Relaxed structures: Fm-3m Cu(100) on P4/nmm BaZrN2(001)

5 cells of Cu(100) on 2 of BaZrN2(001), with [031] along [110]; the film is strained by +4.3% and +4.3% in the plane and −6.6% along its normal. The learned potential PET-MAD placed the film on the substrate, for up to three pairs of terminations. DFT then relaxed up to 6 Å on each side of the interface, with the rest of the substrate held and the rest of the film rigid, and the same atoms of each slab alone.

The interface (Ba12Cu35N24Zr12), relaxed in r2SCAN+rVV10:
83
Lattice="4.1627 4.1627 0 -4.1627 4.1627 0 0 0 50.4" pbc="T T F"
Ba 0.007 2.078 7.446
Ba 0.008 6.241 7.446
N -2.086 4.157 7.794
N 2.077 4.157 7.794
Zr -2.081 4.161 9.77
Zr 2.082 4.161 9.77
N 0.002 4.159 10.504
N -2.082 6.242 10.507
N 2.081 6.242 10.507
N 0.002 8.322 10.504
Zr 0 2.081 11.228
Zr 0 6.244 11.228
N 0 2.081 13.217
N 0 6.244 13.217
Ba -2.081 4.163 13.4
Ba 2.081 4.163 13.4
Ba 0 2.081 15.945
Ba 0 6.244 15.945
N -2.081 4.163 16.128
N 2.081 4.163 16.128
Zr -2.081 4.163 18.119
Zr 2.081 4.163 18.119
N 0 0 18.853
N -2.081 2.081 18.853
N 2.081 2.081 18.853
N 0 4.163 18.853
Zr 0 2.081 19.587
Zr 0 6.244 19.587
N 0 2.081 21.579
N 0 6.244 21.579
Ba -2.081 4.163 21.762
Ba 2.081 4.163 21.762
Ba 0 2.081 24.306
Ba 0 6.244 24.306
N -2.081 4.163 24.489
N 2.081 4.163 24.489
Zr -2.085 4.156 26.483
Zr 2.081 4.157 26.483
N -0.002 0.014 27.231
N -2.061 2.074 27.226
N 2.056 2.074 27.217
N -0.002 4.131 27.212
Zr -0.005 6.23 27.927
Zr -0.001 2.075 28.002
N -0.021 6.204 29.856
N 0.005 2.086 30.043
Ba -2.085 4.149 30.115
Ba 2.082 4.143 30.117
Cu 0 2.08 32.056
Cu -1.583 5.557 32.843
Cu -2.503 3.038 32.89
Cu 3.381 3.834 32.873
Cu 0.861 4.769 32.859
Cu 1.629 3.021 34.353
Cu -0.765 3.817 34.361
Cu -3.314 4.79 34.358
Cu 2.607 5.567 34.363
Cu 0.028 6.37 34.484
Cu -2.452 3.06 36.042
Cu 3.354 3.887 36.045
Cu 0.885 4.699 36.047
Cu -1.641 5.53 36.05
Cu 0.037 2.215 36.073
Cu 1.702 3.045 37.702
Cu -0.796 3.878 37.702
Cu -3.294 4.71 37.702
Cu 2.534 5.543 37.702
Cu 0.036 6.375 37.702
Cu 0.036 2.213 39.338
Cu -2.462 3.046 39.338
Cu 3.366 3.878 39.338
Cu 0.868 4.71 39.338
Cu -1.629 5.543 39.338
Cu 1.7 3.044 41.009
Cu -0.798 3.877 41.009
Cu -3.296 4.709 41.009
Cu 2.532 5.542 41.009
Cu 0.035 6.374 41.009
Cu 0.035 2.211 42.614
Cu -2.463 3.044 42.614
Cu 3.365 3.876 42.614
Cu 0.868 4.709 42.614
Cu -1.63 5.541 42.614

The strained slab of Fm-3m Cu(100) alone (Cu35), relaxed in r2SCAN+rVV10:
35
Lattice="4.1627 4.1627 0 -4.1627 4.1627 0 0 0 23.04" pbc="T T F"
Cu 0.028 2.182 6.585
Cu -2.47 3.014 6.586
Cu 3.358 3.846 6.586
Cu 0.861 4.68 6.586
Cu -1.637 5.511 6.586
Cu 1.693 3.014 8.194
Cu -0.804 3.847 8.194
Cu -3.301 4.68 8.194
Cu 2.526 5.512 8.194
Cu 0.028 6.344 8.195
Cu 0.028 2.182 9.86
Cu -2.469 3.014 9.86
Cu 3.359 3.847 9.86
Cu 0.861 4.679 9.86
Cu -1.637 5.512 9.86
Cu 1.694 3.014 11.519
Cu -0.804 3.847 11.519
Cu -3.301 4.679 11.519
Cu 2.526 5.512 11.519
Cu 0.029 6.345 11.519
Cu 0.028 2.182 13.154
Cu -2.469 3.015 13.154
Cu 3.358 3.847 13.154
Cu 0.861 4.679 13.154
Cu -1.637 5.512 13.154
Cu 1.692 3.013 14.826
Cu -0.806 3.846 14.826
Cu -3.303 4.678 14.826
Cu 2.525 5.511 14.826
Cu 0.027 6.343 14.826
Cu 0.027 2.18 16.431
Cu -2.47 3.013 16.431
Cu 3.358 3.845 16.431
Cu 0.86 4.678 16.431
Cu -1.638 5.51 16.431
